Relaxed surfaces of Ta8CN7 (Fm-3m)

Miller indices refer to the conventional cell with roughly a = 8.9 Å. A slab's termination, or an adsorbate's site, needn't be the most stable one. Unless it was free, the lattice is the bulk crystal's, which may come from another functional.

A (100) slab (3 C, 21 N and 24 Ta atoms), relaxed in r2SCAN with the first 16 atoms held:
48
Lattice="6.2348 0 0 0 6.2348 0 0 0 25.9868" pbc="T T F"
Ta 3.117 0 11.924
N 1.559 1.559 11.924
N 4.676 1.559 11.924
Ta 0 3.117 11.924
Ta 3.117 3.117 11.859
N 1.559 4.676 11.924
N 4.676 4.676 11.924
Ta 0 0 11.989
C 0 0 14.128
N 3.117 0 14.128
Ta 1.513 1.513 14.128
Ta 4.722 1.513 14.128
N 0 3.117 14.128
N 3.117 3.117 14.128
Ta 1.513 4.722 14.128
Ta 4.722 4.722 14.128
N 1.56 1.56 7.318
N 4.675 1.56 7.318
N 1.56 4.675 7.318
N 4.675 4.675 7.318
Ta 3.117 3.117 7.638
Ta 0 0 7.693
Ta 3.117 0 7.673
Ta 0 3.117 7.673
Ta 1.57 1.57 9.634
Ta 4.665 1.57 9.634
Ta 1.57 4.665 9.634
Ta 4.665 4.665 9.634
C 3.117 3.117 9.703
N 0 0 9.799
N 3.117 0 9.756
N 0 3.117 9.756
Ta 0 0 16.326
N 1.57 1.57 16.305
N 4.665 1.57 16.305
N 1.57 4.665 16.305
N 4.665 4.665 16.305
Ta 3.117 0 16.444
Ta 0 3.117 16.444
Ta 3.117 3.117 16.474
Ta 1.609 1.609 18.403
Ta 4.625 1.609 18.403
Ta 1.609 4.625 18.403
Ta 4.625 4.625 18.403
N 0 0 18.619
N 3.117 0 18.72
N 0 3.117 18.72
C 3.117 3.117 18.871

A (311) slab (4 C, 28 N and 32 Ta atoms), relaxed in r2SCAN with the first 24 atoms held:
64
Lattice="6.2348 0 0 -3.1174 10.3393 0 0 0 25.5145" pbc="T T F"
N 0 2.82 10.773
N 3.117 2.82 10.773
N -1.559 7.989 10.773
N 1.559 7.989 10.773
Ta 0 9.399 11.438
Ta 3.117 9.427 11.379
Ta 1.513 4.271 11.457
Ta 4.722 4.271 11.457
N 1.559 0.47 12.102
N 4.676 0.47 12.102
C 0 5.64 12.102
N 3.117 5.64 12.102
Ta -1.513 7.008 12.747
Ta 1.513 7.008 12.747
Ta 0 1.88 12.767
Ta 3.117 1.852 12.826
N 1.559 3.29 13.432
N 4.676 3.29 13.432
N 0 8.459 13.432
N 3.117 8.459 13.432
Ta 0 4.727 14.037
Ta 3.117 4.7 14.096
Ta -1.513 9.911 14.116
Ta 1.513 9.911 14.116
Ta 0 1.017 7.768
Ta 3.117 1.017 7.826
N 1.544 2.51 7.914
N 4.691 2.51 7.914
N 3.117 7.587 8.335
N 0 7.651 8.351
Ta -1.595 8.8 8.703
Ta 1.595 8.8 8.703
Ta 3.117 3.608 8.883
Ta 0 3.693 8.932
N 1.552 5.103 9.294
N 4.682 5.103 9.294
N 0 10.262 9.545
C 3.117 10.252 9.475
Ta 3.117 6.314 9.987
Ta 1.541 1.368 10.056
Ta 4.694 1.368 10.056
Ta 0 6.453 10.065
N -1.512 6.14 14.742
N 1.512 6.14 14.742
N 0 0.978 14.826
C 3.117 0.983 14.827
Ta 1.685 2.489 15.509
Ta 4.55 2.489 15.509
Ta 3.117 7.493 15.484
Ta 0 7.592 15.492
N -1.653 9.014 16.018
N 1.653 9.014 16.018
N 0 3.815 16.067
N 3.117 3.798 16.325
Ta 1.619 5.286 16.625
Ta 4.615 5.286 16.625
Ta 3.117 0.097 16.732
Ta 0 0.189 16.943
N 1.551 1.295 17.241
N 4.684 1.295 17.241
N 0 6.402 17.551
C 3.117 6.467 17.67
Ta -1.546 7.911 17.75
Ta 1.546 7.911 17.75
